Relaxed structures: β-Al0.75In0.25GaO3/β-Ga2O3 on β-Al0.25In0.25Ga1.5O3(001)

Each layer is strained to the substrate's lattice, and an alloy is one ordered cell. In a superlattice, the layers' middles were held while the interfaces relaxed.

Bulk beta-Al0.75In0.25GaO3, strained in its (001) plane (Al0.75In0.25GaO3), relaxed in r2SCAN:
{"group": "Pm", "cell": {"a": 5.778, "b": 3.07, "c": 12.348, "beta": 103.21}, "sites": [["Al", "1a", 0.6606, 0, 0.3342], ["Al", "1b", 0.1478, 0.5, 0.8512], ["Al", "1b", 0.8398, 0.5, 0.1591], ["Ga", "1a", 0.2918, 0, 0.0922], ["Ga", "1a", 0.7014, 0, 0.92], ["Ga", "1b", 0.2048, 0.5, 0.395], ["Ga", "1b", 0.8003, 0.5, 0.5785], ["In", "1a", 0.3416, 0, 0.6586], ["O", "1a", 0.0423, 0, 0.1629], ["O", "1a", 0.2372, 0, 0.4802], ["O", "1a", 0.3823, 0, 0.8405], ["O", "1a", 0.6106, 0, 0.1748], ["O", "1a", 0.7674, 0, 0.4917], ["O", "1a", 0.9532, 0, 0.8513], ["O", "1b", 0.0917, 0.5, 0.6834], ["O", "1b", 0.2552, 0.5, 0.0066], ["O", "1b", 0.4638, 0.5, 0.3328], ["O", "1b", 0.5844, 0.5, 0.6636], ["O", "1b", 0.7382, 0.5, 0.006], ["O", "1b", 0.8855, 0.5, 0.3175]]}

A superlattice of the two layers (7 Al, 30 Ga, 3 In and 60 O atoms), relaxed in r2SCAN:
100
Lattice="12.38 0 0 0 3.07 0 5.4452 0 28.0429" pbc="T T T"
O 8.178 1.535 0.444
O 1.833 0 0.683
Ga 4.65 1.535 1.118
Ga 11.079 0 1.229
O 5.631 0 1.393
O 12.077 1.535 1.489
In 7.739 0 1.766
Al 1.523 1.535 1.792
O 3.33 1.535 2.436
O 9.781 0 2.584
O 1.381 0 3.166
O 7.644 1.535 3.315
Al 3.204 0 3.786
Al 9.566 1.535 3.949
O 5.083 0 4.072
O 11.426 1.535 4.217
Ga 6.087 1.535 4.366
Ga 12.416 0 4.491
O 2.921 1.535 4.876
O 9.3 0 5.039
O 6.726 1.535 6.055
O 12.85 0 6.288
Ga 3.248 1.535 6.678
Ga 9.708 0 6.837
O 4.229 0 6.974
O 10.705 1.535 7.114
In 6.336 0 7.389
Al 12.529 1.535 7.403
O 1.955 1.535 8.035
O 8.393 0 8.182
O 12.385 0 8.777
O 6.263 1.535 8.931
Al 1.828 0 9.391
Al 8.187 1.535 9.558
O 3.708 0 9.675
O 10.045 1.535 9.827
Ga 4.705 1.535 9.969
Ga 11.038 0 10.094
O 13.915 1.535 10.479
O 7.916 0 10.635
O 5.326 1.535 11.661
O 11.476 0 11.889
Ga 14.234 1.535 12.281
Ga 8.335 0 12.42
O 2.817 0 12.582
O 9.325 1.535 12.71
In 4.907 0 12.983
Al 11.151 1.535 13.002
O 12.95 1.535 13.637
O 6.989 0 13.717
O 10.978 0 14.359
O 4.814 1.535 14.513
Ga 12.861 0 15.05
Ga 6.771 1.535 15.117
O 14.794 0 15.353
O 8.677 1.535 15.431
Ga 9.656 0 15.676
Ga 3.378 1.535 15.696
O 6.412 0 16.244
O 12.563 1.535 16.214
O 3.883 1.535 17.447
O 10.114 0 17.451
Ga 6.854 0 18.015
Ga 13.03 1.535 17.995
O 14.024 0 18.277
O 7.834 1.535 18.277
Ga 15.951 0 18.589
Ga 9.761 1.535 18.589
O 5.473 0 19.269
O 11.663 1.535 19.269
O 9.599 0 19.998
O 15.789 1.535 19.998
Ga 11.501 0 20.678
Ga 5.311 1.535 20.678
O 13.428 0 20.991
O 7.238 1.535 20.991
Ga 8.225 0 21.27
Ga 14.415 1.535 21.27
O 4.984 0 21.829
O 11.174 1.535 21.829
O 8.694 0 23.045
O 14.884 1.535 23.045
Ga 5.453 0 23.603
Ga 11.643 1.535 23.603
O 12.636 0 23.891
O 6.434 1.535 23.869
Ga 14.581 0 24.197
Ga 8.348 1.535 24.191
O 16.474 0 24.895
O 10.258 1.535 24.857
O 8.183 0 25.591
O 14.419 1.535 25.59
Ga 10.072 0 26.248
Ga 16.329 1.535 26.325
O 11.991 0 26.575
O 5.882 1.535 26.616
Ga 12.996 1.535 26.786
Ga 6.858 0 26.929
O 9.692 1.535 27.383
O 16.052 0 27.486
